Relaxed surfaces of Sr2Ni5Zn5 (Cmmm)

Miller indices refer to the conventional cell with roughly a = 5.3 Å, b = 9.1 Å, c = 8.0 Å. A slab's termination, or an adsorbate's site, needn't be the most stable one. Unless it was free, the lattice is the bulk crystal's, which may come from another functional.

A (110) slab (15 Ni, 6 Sr and 15 Zn atoms), relaxed in r2SCAN with the first 12 atoms held:
36
Lattice="5.2853 0 0 0 7.8137 0 0 0 27.683" pbc="T T F"
Ni 5.232 1.952 12.313
Ni 5.232 5.861 12.313
Ni 1.228 0 13.064
Zn 3.871 0 13.064
Zn 1.228 3.907 13.064
Zn 3.871 3.907 13.064
Ni 2.509 1.952 13.816
Ni 2.509 5.861 13.816
Zn 2.518 0 15.37
Sr 5.161 1.892 15.37
Zn 2.518 3.907 15.37
Sr 5.161 5.922 15.37
Ni 2.718 1.904 8.063
Ni 2.718 5.91 8.063
Zn 1.328 3.907 8.338
Zn 3.967 3.907 8.293
Zn 1.236 0 8.364
Ni 3.914 0 8.717
Ni 5.225 1.983 9.06
Ni 5.225 5.831 9.06
Zn 5.212 3.907 10.691
Zn 5.222 0 10.753
Sr 2.572 1.905 10.774
Sr 2.572 5.909 10.774
Ni 2.533 1.951 16.957
Ni 2.533 5.863 16.957
Zn 1.224 0 17.701
Ni 3.738 0 17.744
Zn 1.203 3.907 17.672
Zn 3.783 3.907 17.671
Ni 5.099 1.955 18.328
Ni 5.099 5.858 18.328
Zn 5.05 0 19.789
Zn 5.114 3.907 19.842
Sr 2.465 1.921 20.101
Sr 2.465 5.893 20.101

A (110) slab (15 Ni, 6 Sr and 15 Zn atoms), relaxed in r2SCAN with the first 16 atoms held:
36
Lattice="5.2853 0 0 0 7.8137 0 0 0 29.2378" pbc="T T F"
Zn 5.223 0 12.313
Sr 2.58 1.892 12.313
Zn 5.223 3.907 12.313
Sr 2.58 5.922 12.313
Ni 5.232 1.952 13.867
Ni 5.232 5.861 13.867
Ni 1.228 0 14.619
Zn 3.871 0 14.619
Zn 1.228 3.907 14.619
Zn 3.871 3.907 14.619
Ni 2.509 1.952 15.37
Ni 2.509 5.861 15.37
Zn 2.518 0 16.925
Sr 5.161 1.892 16.925
Zn 2.518 3.907 16.925
Sr 5.161 5.922 16.925
Sr 0.033 5.958 7.7
Zn 2.772 0.057 7.995
Ni 2.615 5.918 9.423
Ni 2.755 1.917 9.513
Zn 1.316 3.865 9.91
Zn 3.932 3.946 9.886
Zn 1.207 0.073 10.003
Ni 3.987 7.796 10.098
Ni 5.168 2.014 10.672
Ni 5.271 5.819 10.673
Ni 2.4 1.941 18.545
Ni 2.624 5.883 18.551
Ni 3.845 0.064 19.093
Zn 3.768 3.828 19.229
Zn 1.219 4.02 19.245
Zn 1.119 7.703 19.284
Ni 5.277 1.978 19.842
Ni 4.915 5.828 19.806
Zn 5.166 3.869 21.363
Sr 2.692 1.541 21.465

A (010) slab (15 Ni, 6 Sr and 15 Zn atoms), relaxed in r2SCAN with the first 12 atoms held:
36
Lattice="5.3472 0 0 0 7.8137 0 0 0 27.5921" pbc="T T F"
Ni 2.674 1.952 12.259
Ni 2.674 5.861 12.259
Zn 1.337 0 13.053
Zn 4.01 0 13.053
Zn 1.337 3.907 13.053
Zn 4.01 3.907 13.053
Ni 0 1.952 13.847
Ni 0 5.861 13.847
Ni 0 0 15.333
Sr 2.674 1.892 15.333
Zn 0 3.907 15.333
Sr 2.674 5.922 15.333
Ni 0 1.921 8.109
Ni 0 5.892 8.109
Zn 1.346 3.907 8.359
Zn 4.001 3.907 8.359
Zn 1.385 0 8.546
Zn 3.962 0 8.546
Ni 2.674 1.993 9.169
Ni 2.674 5.821 9.169
Zn 2.674 3.907 10.73
Ni 2.674 0 10.803
Sr 0 1.909 10.797
Sr 0 5.904 10.797
Ni 0 1.975 16.857
Ni 0 5.839 16.857
Zn 1.29 0 17.569
Zn 4.057 0 17.569
Zn 1.309 3.907 17.652
Zn 4.038 3.907 17.652
Ni 2.674 1.95 18.354
Ni 2.674 5.864 18.354
Ni 2.674 0 19.584
Zn 2.674 3.907 19.815
Sr 0 1.875 20.034
Sr 0 5.939 20.034

A (111) slab (15 Ni, 6 Sr and 15 Zn atoms), relaxed in r2SCAN with the first 14 atoms held:
36
Lattice="5.2853 0 0 -2.5804 9.0736 0 0 0 26.7009" pbc="T T F"
Sr 2.58 2.755 11.057
Ni -0.071 6.856 11.672
Zn -0.062 4.384 12.019
Zn -1.352 8.921 12.019
Zn 1.29 8.921 12.019
Ni -0.054 1.912 12.365
Sr 2.58 6.013 12.98
Ni 2.509 1.148 13.659
Ni 1.228 3.211 14.005
Zn 3.871 3.211 14.005
Zn -0.062 7.748 14.005
Ni -0.054 5.275 14.35
Sr 5.161 0.41 15.029
Ni 2.509 4.511 15.644
Zn 3.945 2.14 8.011
Zn 1.273 2.211 8.072
Ni 2.676 9.072 8.085
Zn 2.752 6.543 8.185
Ni 2.727 4.131 8.633
Sr 0.029 8.209 8.71
Ni -0.125 3.579 9.57
Zn 1.26 5.541 10.029
Zn -0.084 1.106 10.117
Ni -1.353 5.563 10.115
Ni 2.651 7.678 10.339
Zn 2.501 2.039 15.886
Zn -1.383 6.567 16.01
Zn 1.222 6.576 16.014
Ni -0.072 8.622 16.342
Sr -0.127 3.726 17.136
Ni 2.575 7.956 17.555
Ni 3.769 0.948 17.756
Zn 1.113 0.939 17.966
Ni 2.504 3.027 17.998
Zn 2.556 5.495 17.978
Sr 0.031 7.489 19.106

A (021) slab (30 Ni, 12 Sr and 30 Zn atoms), relaxed in r2SCAN with the first 26 atoms held:
72
Lattice="9.4334 0 0 -3.031 10.2559 0 0 0 27.2137" pbc="T T F"
Sr 5.974 1.766 11.638
Sr 4.459 6.894 11.638
Ni 1.314 3.176 12.292
Ni -0.201 8.304 12.292
Zn -0.31 1.302 12.591
Zn -1.067 3.866 12.591
Ni 3.649 3.866 12.591
Zn -1.825 6.43 12.591
Zn -2.583 8.994 12.591
Ni 2.134 8.994 12.591
Ni 5.984 4.557 12.891
Ni 4.469 9.684 12.891
Sr 2.84 0.839 13.545
Sr 1.324 5.967 13.545
Ni 7.51 2.219 14.262
Ni 5.994 7.347 14.262
Zn 5.888 0.346 14.56
Zn 0.413 2.91 14.56
Zn 5.13 2.91 14.56
Zn 4.372 5.474 14.56
Zn -1.102 8.038 14.56
Zn 3.614 8.038 14.56
Ni 2.75 3.601 14.859
Ni 1.235 8.729 14.859
Sr 7.42 4.981 15.576
Sr 5.904 10.109 15.576
Sr 1.521 8.835 7.579
Zn 6.995 0.679 8.625
Zn 6.166 3.21 8.626
Zn 5.355 5.742 8.616
Zn 4.669 8.38 8.612
Ni 7.879 5.133 8.671
Ni -3.017 10.241 8.679
Ni 2.374 0.552 8.911
Ni 0.76 5.953 8.908
Sr 0.166 2.845 9.025
Ni 4.672 1.304 9.139
Ni 3.092 6.581 9.124
Sr -1.634 7.873 9.472
Ni 4.487 4.096 10.202
Ni 2.976 9.258 10.175
Zn 2.928 2.282 10.624
Zn 2.187 4.806 10.618
Zn 6.814 4.771 10.679
Zn 1.402 7.431 10.678
Zn 0.67 9.912 10.681
Zn 5.302 9.962 10.683
Ni 1.241 0.404 10.917
Ni -0.266 5.453 10.911
Ni 4.307 1.299 16.281
Ni 2.794 6.376 16.281
Ni 6.645 1.971 16.44
Ni 5.102 7.078 16.429
Zn 0.414 7.114 16.527
Zn -0.326 9.639 16.527
Zn 1.918 1.969 16.582
Zn 1.161 4.516 16.581
Ni -0.389 2.678 16.862
Ni -1.904 7.798 16.893
Sr 2.726 9.179 17.65
Sr 4.122 3.996 17.838
Ni 0.962 0.177 18.029
Ni -0.633 5.492 18.021
Zn 8.103 1.047 18.396
Zn 7.333 3.525 18.38
Zn 6.461 6.136 18.361
Ni 4.055 6.793 18.45
Zn 5.76 8.616 18.375
Zn 3.298 0.885 18.517
Ni 5.634 1.646 18.458
Zn 1.707 6.166 18.517
Sr -0.746 8.133 19.669

A (101) slab (25 Ni, 10 Sr and 25 Zn atoms), relaxed in r2SCAN with the first 14 atoms held:
60
Lattice="9.1184 0 0 0 9.4682 0 0 0 26.432" pbc="T T F"
Ni 0 4.53 12.113
Zn 4.559 9.264 12.113
Zn 2.28 0.551 13.216
Zn 6.839 0.551 13.216
Ni 1.486 2.918 13.215
Ni 7.633 2.918 13.215
Sr 4.559 2.968 13.181
Zn 2.28 5.285 13.216
Zn 6.839 5.285 13.216
Ni 3.074 7.651 13.217
Ni 6.045 7.651 13.217
Sr 0 7.601 13.251
Zn 0 1.306 14.319
Ni 4.559 6.04 14.319
Ni 0 1.48 8.245
Sr 4.559 0.137 8.347
Sr 0 4.649 8.402
Zn 2.288 2.384 8.83
Zn 6.83 2.384 8.83
Zn 2.287 7.096 8.834
Zn 6.831 7.096 8.834
Ni 1.634 0.012 9.029
Ni 7.484 0.012 9.029
Ni 3.012 4.768 9.07
Ni 6.107 4.768 9.07
Ni 4.559 3.061 9.832
Zn 0 7.815 9.811
Ni 3.157 1.352 10.914
Ni 5.961 1.352 10.914
Ni 1.422 6.074 10.892
Ni 7.696 6.074 10.892
Sr 0 1.5 11.024
Sr 4.559 6.154 11.014
Zn 2.258 3.746 11.056
Zn 6.861 3.746 11.056
Zn 2.294 8.479 11.068
Zn 6.825 8.479 11.068
Sr 0 4.409 15.346
Zn 2.29 2.122 15.36
Zn 6.828 2.122 15.36
Zn 2.311 6.788 15.374
Zn 6.808 6.788 15.374
Sr 4.559 9.043 15.494
Ni 1.441 9.24 15.5
Ni 7.677 9.24 15.5
Ni 3.184 4.483 15.588
Ni 5.935 4.483 15.588
Ni 0 7.477 16.442
Zn 4.559 2.723 16.724
Ni 2.854 1.021 17.353
Ni 6.265 1.021 17.353
Ni 1.484 5.788 17.393
Ni 7.635 5.788 17.393
Zn 2.235 3.439 17.628
Zn 6.883 3.439 17.628
Zn 2.101 8.143 17.564
Zn 7.017 8.143 17.564
Sr 4.559 5.874 18.006
Sr 0 0.985 18.114
Zn 0 4.36 18.562

A (100) slab (20 Ni, 8 Sr and 20 Zn atoms), relaxed in r2SCAN:
48
Lattice="7.8137 0 0 0 9.1184 0 0 0 26.0944" pbc="T T F"
Zn 3.907 2.137 7.894
Zn 0 7.223 7.903
Sr 1.916 4.594 8.827
Sr 5.898 4.594 8.827
Zn 3.907 8.939 8.895
Ni 2.016 1.306 9.246
Ni 5.797 1.306 9.246
Ni 1.902 7.762 9.315
Ni 5.912 7.762 9.315
Ni 0 0.038 9.37
Zn 0 2.316 10.291
Zn 3.907 6.815 10.308
Zn 3.907 2.235 10.431
Zn 0 6.801 10.463
Ni 1.95 3.095 11.589
Ni 5.864 3.095 11.589
Ni 0 4.544 11.616
Zn 3.907 4.551 11.614
Ni 1.979 6.025 11.602
Ni 5.834 6.025 11.602
Sr 1.903 0.007 11.838
Sr 5.911 0.007 11.838
Zn 0 2.279 13.014
Zn 3.907 6.846 13.027
Zn 3.907 2.287 13.068
Zn 0 6.838 13.08
Sr 1.903 4.566 14.256
Sr 5.911 4.566 14.256
Ni 1.979 1.466 14.493
Ni 5.834 1.466 14.493
Ni 1.95 7.654 14.505
Ni 5.864 7.654 14.505
Ni 0 9.104 14.479
Zn 3.907 9.11 14.48
Zn 0 2.242 15.632
Zn 3.907 6.794 15.664
Zn 3.907 2.256 15.786
Zn 0 6.875 15.803
Ni 0 4.598 16.724
Ni 1.902 3.203 16.779
Ni 5.912 3.203 16.779
Ni 2.016 5.865 16.849
Ni 5.797 5.865 16.849
Zn 3.907 4.38 17.2
Sr 1.916 0.034 17.267
Sr 5.898 0.034 17.267
Zn 0 2.663 18.192
Zn 3.907 6.696 18.2

A (130) slab (20 Ni, 8 Sr and 20 Zn atoms), relaxed in r2SCAN with the first 20 atoms held:
48
Lattice="7.8137 0 0 0 9.226 0 0 0 25.9697" pbc="T T F"
Ni 1.952 6.239 11.634
Ni 5.861 6.239 11.634
Sr 1.892 0.071 11.664
Sr 5.922 0.071 11.664
Ni 1.952 3.13 11.693
Ni 5.861 3.13 11.693
Zn 0 4.684 11.664
Zn 3.907 4.684 11.664
Ni 0 2.396 12.985
Zn 3.907 2.396 12.985
Zn 0 7.009 12.985
Zn 3.907 7.009 12.985
Zn 0 0.107 14.306
Zn 3.907 0.107 14.306
Ni 1.952 1.662 14.276
Ni 5.861 1.662 14.276
Sr 1.892 4.72 14.306
Sr 5.922 4.72 14.306
Ni 1.952 7.778 14.336
Ni 5.861 7.778 14.336
Zn 3.907 2.246 7.822
Zn 3.907 7.138 7.788
Zn 0 7.109 7.928
Sr 1.915 4.659 8.862
Sr 5.898 4.659 8.862
Zn 0 0.149 8.964
Zn 3.907 0.074 9.014
Ni 1.961 7.822 9.134
Ni 5.853 7.822 9.134
Ni 1.978 1.525 9.225
Ni 5.836 1.525 9.225
Ni 0 6.854 10.345
Zn 0 2.391 10.408
Zn 3.907 2.423 10.391
Zn 3.907 6.951 10.368
Zn 0 2.402 15.525
Ni 0 7.083 15.555
Zn 3.907 2.405 15.729
Zn 3.907 7.1 15.651
Ni 1.956 6.21 16.591
Ni 5.858 6.21 16.591
Ni 1.916 3.363 16.793
Ni 5.898 3.363 16.793
Zn 3.907 4.757 16.983
Zn 0 4.914 17.048
Sr 1.862 0.108 17.087
Sr 5.951 0.108 17.087
Ni 0 2.554 17.829

A (131) slab (25 Ni, 10 Sr and 25 Zn atoms), relaxed in r2SCAN with the first 24 atoms held:
60
Lattice="9.226 0 0 -4.5774 8.2484 0 0 0 27.3184" pbc="T T F"
Zn 4.542 2.008 11.455
Zn -2.36 6.132 11.455
Ni 2.253 6.132 11.455
Ni 6.096 3.85 12.109
Sr -0.071 3.917 12.1
Ni 2.987 3.869 12.053
Zn 2.217 1.585 12.706
Zn 6.83 1.585 12.706
Zn 4.542 5.709 12.706
Sr -0.071 7.501 13.312
Ni 2.987 7.568 13.304
Ni -3.13 7.549 13.36
Zn -0.107 1.161 13.958
Ni -2.396 5.286 13.958
Zn 2.217 5.286 13.958
Ni -1.662 3.022 14.556
Ni 1.448 3.003 14.612
Sr 4.506 3.07 14.603
Zn 2.182 0.738 15.209
Zn 6.795 0.738 15.209
Zn -0.107 4.862 15.209
Ni -1.662 6.721 15.807
Sr 4.506 6.655 15.816
Ni 1.448 6.702 15.863
Zn 6.976 3.121 7.761
Zn 2.14 3.198 7.782
Sr 4.497 0.664 7.917
Zn 4.732 7.604 7.889
Ni 7.59 0.906 8.568
Ni 1.583 0.988 8.627
Zn -0.063 2.803 8.943
Ni -2.389 6.925 9.13
Zn 2.314 6.891 9.053
Sr 4.605 4.702 9.387
Ni -1.523 4.688 9.576
Ni 1.448 4.661 9.641
Zn -0.032 6.551 10.128
Zn 6.822 2.458 10.237
Zn 2.288 2.473 10.276
Ni 3.055 0.206 10.707
Ni 6.028 0.195 10.74
Sr 9.152 0.074 10.87
Ni 2.174 4.45 16.408
Zn -2.438 4.469 16.385
Zn 4.471 0.241 16.549
Sr -0.136 2.263 16.993
Ni 5.995 2.059 17.138
Ni 2.948 2.05 17.165
Zn 4.435 3.967 17.644
Zn -2.409 8.054 17.816
Zn 2.168 8.083 17.824
Ni 3.029 5.878 18.17
Ni 5.832 5.858 18.219
Ni 6.665 3.667 18.643
Sr -0.21 5.738 18.566
Zn 2.165 3.666 18.77
Zn 4.467 7.757 19.015
Ni 1.231 1.507 19.207
Ni 7.664 1.584 19.178
Sr 4.56 1.663 19.785

A (201) slab (25 Ni, 10 Sr and 25 Zn atoms), relaxed in r2SCAN with the first 24 atoms held:
60
Lattice="9.1184 0 0 -4.5592 8.2584 0 0 0 27.4355" pbc="T T F"
Zn 2.28 2.164 11.494
Zn 6.839 2.164 11.494
Zn 0 6.293 11.494
Ni -1.486 4.444 12.127
Ni 1.486 4.444 12.127
Sr 4.559 4.387 12.147
Ni 0 2.597 12.759
Zn -2.28 6.726 12.759
Zn 2.28 6.726 12.759
Ni 1.486 0.749 13.391
Ni 7.633 0.749 13.391
Sr 4.559 0.807 13.372
Zn 2.28 3.029 14.024
Zn 6.839 3.029 14.024
Zn 4.559 7.159 14.024
Sr 0 5.252 14.676
Ni 3.074 5.31 14.657
Ni 6.045 5.31 14.657
Ni 4.559 3.462 15.289
Zn -2.28 7.591 15.289
Zn 2.28 7.591 15.289
Ni 3.074 1.615 15.921
Ni 6.045 1.615 15.921
Sr 0 1.672 15.901
Zn -2.39 5.143 7.82
Zn 2.39 5.143 7.82
Sr 0 7.627 7.909
Ni 0 0.638 8.219
Ni -2.871 7.369 8.632
Ni 2.871 7.369 8.632
Zn 2.312 1.414 8.982
Zn 6.806 1.414 8.982
Zn 4.559 5.591 8.964
Sr 0 3.561 9.381
Ni 3.186 3.638 9.617
Ni 5.932 3.638 9.617
Ni 4.559 1.736 10.18
Zn -2.242 5.829 10.314
Zn 2.242 5.829 10.314
Ni -1.416 8.119 10.753
Ni 1.416 8.119 10.753
Sr 4.559 8.239 10.914
Zn 2.285 3.879 16.526
Zn 6.833 3.879 16.526
Zn 0 8.081 16.631
Sr 4.559 6.061 17.082
Ni -1.467 6.26 17.237
Ni 1.467 6.26 17.237
Ni 0 4.376 17.734
Zn 2.273 0.252 17.9
Zn 6.846 0.252 17.9
Ni -1.311 2.471 18.321
Ni 1.311 2.471 18.321
Sr 4.559 2.554 18.622
Zn -2.12 4.67 18.967
Zn 2.12 4.67 18.967
Zn 0 0.569 19.151
Ni -3.211 6.782 19.303
Ni 3.211 6.782 19.303
Sr 0 6.798 19.855

A (110) slab (30 Ni, 12 Sr and 30 Zn atoms), relaxed in r2SCAN:
72
Lattice="5.2853 0 0 0 15.6274 0 0 0 29.2378" pbc="T T F"
Sr 0 6.033 7.617
Sr 5.061 1.435 7.795
Zn 2.578 3.766 7.832
Zn 2.758 7.972 8.005
Ni 2.667 5.872 9.256
Ni 2.534 1.934 9.439
Ni 2.638 9.751 9.57
Ni 2.778 13.737 9.577
Zn 3.967 11.709 9.816
Zn 1.312 11.787 9.863
Zn 1.238 3.943 9.959
Zn 3.952 3.876 9.966
Zn 1.223 7.826 10.017
Zn 1.315 15.565 10.04
Ni 3.967 7.833 10.099
Ni 3.914 0.064 10.222
Ni 5.244 9.828 10.619
Ni 5.175 13.67 10.59
Ni 0.01 1.964 10.736
Ni 5.18 5.849 10.699
Zn 5.212 11.742 12.238
Sr 2.59 1.902 12.345
Zn 5.215 3.919 12.31
Sr 2.568 5.923 12.286
Zn 5.216 7.843 12.303
Sr 2.573 9.746 12.34
Sr 2.579 13.703 12.33
Zn 5.233 15.61 12.34
Ni 5.236 1.965 13.877
Ni 5.23 5.872 13.867
Ni 5.222 9.791 13.86
Ni 5.233 13.67 13.898
Ni 1.233 0.01 14.633
Zn 3.873 0.006 14.631
Zn 1.232 3.915 14.618
Zn 3.87 3.92 14.613
Ni 1.222 7.824 14.604
Zn 3.869 7.819 14.607
Zn 1.224 11.729 14.62
Zn 3.871 11.733 14.625
Ni 2.508 5.857 15.34
Ni 2.519 1.977 15.378
Ni 2.505 9.779 15.361
Ni 2.512 13.685 15.371
Zn 2.525 0.029 16.934
Sr 5.168 1.932 16.897
Sr 5.162 5.889 16.908
Zn 2.508 7.796 16.898
Sr 5.151 9.716 16.893
Zn 2.526 11.733 16.928
Zn 2.529 3.928 17
Sr 5.173 13.736 16.952
Ni 2.446 9.778 18.502
Ni 2.561 13.662 18.539
Ni 2.497 2.014 18.619
Ni 2.566 5.856 18.648
Ni 3.827 7.878 19.015
Ni 3.775 0.019 19.138
Zn 1.233 0.012 19.221
Zn 1.141 7.752 19.197
Zn 3.789 11.69 19.272
Zn 1.218 11.757 19.279
Zn 3.775 3.895 19.421
Zn 1.144 3.974 19.375
Ni 5.103 1.938 19.668
Ni 4.964 5.923 19.661
Ni 5.208 9.747 19.799
Ni 5.074 13.686 19.982
Zn 4.984 0.158 21.233
Sr 2.68 9.249 21.442
Zn 5.163 11.58 21.405
Sr 2.456 13.847 21.621

A (130) slab (40 Ni, 16 Sr and 40 Zn atoms), relaxed in r2SCAN:
96
Lattice="9.226 0 0 0 15.6274 0 0 0 25.9697" pbc="T T F"
Zn 2.199 11.75 7.806
Zn 7.138 11.712 7.831
Zn 7.097 7.813 7.956
Ni 2.211 -0.001 8.115
Sr 4.709 1.84 8.804
Sr 4.648 5.885 8.826
Sr 4.656 9.751 8.804
Sr 4.704 13.759 8.784
Zn 9.079 15.552 8.927
Zn 0.053 3.913 8.967
Zn 0.157 7.871 9.014
Zn 0.069 11.736 9.095
Ni 1.482 13.685 9.118
Ni 1.362 1.864 9.165
Ni 7.873 9.777 9.172
Ni 7.906 5.947 9.269
Ni 1.541 9.845 9.262
Ni 7.767 13.588 9.346
Ni 7.885 1.942 9.418
Ni 1.438 5.869 9.373
Zn 2.382 3.817 10.188
Zn 6.971 3.954 10.209
Zn 2.371 7.844 10.385
Ni 6.913 7.852 10.384
Zn 6.97 11.646 10.426
Zn 2.409 11.801 10.391
Zn 2.406 15.617 10.431
Ni 6.968 15.6 10.38
Ni 6.245 1.982 11.467
Zn 4.69 3.905 11.522
Ni 3.13 5.811 11.469
Ni 6.21 5.852 11.505
Zn 4.746 0.001 11.58
Ni 3.205 1.959 11.609
Zn 4.654 7.795 11.563
Ni 3.175 9.805 11.553
Ni 6.153 9.76 11.61
Zn 4.687 11.736 11.619
Ni 6.245 13.647 11.554
Sr 0.119 1.879 11.747
Sr 0.069 5.917 11.749
Ni 3.206 13.685 11.68
Sr 0.078 9.715 11.77
Sr 0.116 13.742 11.777
Zn 2.397 3.907 12.927
Zn 7.005 3.904 12.916
Ni 2.413 0.013 12.988
Ni 2.378 7.827 12.981
Zn 6.984 7.808 12.986
Zn 2.395 11.72 13.042
Zn 7.033 15.622 12.983
Zn 7.012 11.718 13.054
Sr 4.714 1.901 14.2
Sr 4.675 5.929 14.193
Sr 4.672 9.693 14.223
Sr 4.722 13.73 14.221
Ni 1.585 5.871 14.289
Ni 7.865 1.947 14.359
Ni 1.616 1.991 14.417
Zn 0.105 3.922 14.351
Ni 7.773 5.833 14.416
Zn 0.045 7.815 14.39
Ni 1.586 9.773 14.361
Zn 0.102 11.718 14.447
Zn 0.137 15.609 14.406
Ni 7.773 9.796 14.503
Ni 1.662 13.624 14.501
Ni 7.808 13.665 14.465
Zn 7.047 3.833 15.544
Zn 2.385 7.803 15.539
Zn 2.42 0.03 15.585
Ni 7.104 0.038 15.585
Zn 2.382 3.987 15.579
Ni 7.05 7.787 15.59
Zn 2.409 11.63 15.782
Zn 7.046 11.768 15.761
Ni 6.251 5.775 16.624
Ni 6.133 9.755 16.552
Ni 3.353 13.682 16.597
Ni 3.25 2.031 16.708
Ni 6.112 13.761 16.701
Ni 6.144 1.964 16.798
Ni 3.43 9.678 16.805
Zn 4.723 3.922 16.874
Ni 3.31 5.872 16.851
Zn 4.634 0.058 16.955
Zn 4.939 7.739 17.042
Zn 4.738 11.727 17.003
Sr 0.143 13.699 17.144
Sr 0.135 1.937 17.166
Sr 0.088 5.945 17.186
Sr 0.082 9.653 17.165
Ni 2.58 7.812 17.855
Zn 6.921 -0.001 18.014
Zn 6.88 3.899 18.138
Zn 2.592 3.936 18.163

A (010) slab (30 Ni, 12 Sr and 30 Zn atoms), relaxed in r2SCAN:
72
Lattice="5.3472 0 0 0 15.6274 0 0 0 29.0777" pbc="T T F"
Sr 0 14.011 7.593
Sr 0 9.481 7.686
Zn 2.674 11.653 7.796
Ni 2.674 0.01 8.146
Ni 2.674 13.653 9.235
Ni 2.674 9.739 9.348
Ni 2.674 1.913 9.471
Ni 2.674 5.899 9.571
Zn 1.33 3.903 9.797
Zn 4.017 3.903 9.797
Zn 1.291 11.722 9.914
Zn 4.056 11.722 9.914
Zn 1.281 0.023 10.084
Zn 4.066 0.023 10.084
Zn 1.316 7.795 10.086
Zn 4.031 7.795 10.086
Ni 0 5.807 10.567
Ni 0 2.029 10.695
Ni 0 9.771 10.687
Ni 0 13.654 10.765
Zn 0 3.951 12.204
Zn 0 11.697 12.244
Sr 2.674 13.716 12.25
Ni 0 0.02 12.28
Sr 2.674 1.95 12.269
Sr 2.674 5.884 12.296
Ni 0 7.784 12.313
Sr 2.674 9.715 12.273
Ni 0 1.983 13.718
Ni 0 9.76 13.742
Ni 0 13.665 13.706
Ni 0 5.858 13.781
Zn 1.329 0.006 14.515
Zn 4.018 0.006 14.515
Zn 1.34 11.72 14.527
Zn 4.008 11.72 14.527
Zn 1.334 3.907 14.551
Zn 4.013 3.907 14.551
Zn 1.345 7.82 14.562
Zn 4.003 7.82 14.562
Ni 2.674 1.947 15.336
Ni 2.674 13.672 15.297
Ni 2.674 5.851 15.371
Ni 2.674 9.796 15.36
Sr 0 1.901 16.804
Zn 2.674 3.884 16.833
Sr 0 5.902 16.828
Ni 2.674 7.834 16.798
Sr 0 9.764 16.808
Sr 0 13.697 16.782
Ni 2.674 15.598 16.765
Zn 2.674 11.764 16.874
Ni 2.674 5.84 18.313
Ni 2.674 1.957 18.391
Ni 2.674 9.842 18.382
Ni 2.674 13.621 18.511
Zn 1.392 7.837 18.994
Zn 3.955 7.837 18.994
Zn 1.358 15.609 18.992
Zn 3.99 15.609 18.992
Zn 1.383 3.909 19.164
Zn 3.965 3.909 19.164
Zn 1.343 11.717 19.28
Zn 4.004 11.717 19.28
Ni 0 13.713 19.507
Ni 0 9.727 19.607
Ni 0 1.925 19.73
Ni 0 5.84 19.842
Ni 0 7.824 20.932
Zn 0 3.84 21.282
Sr 2.674 1.667 21.392
Sr 2.674 6.197 21.485
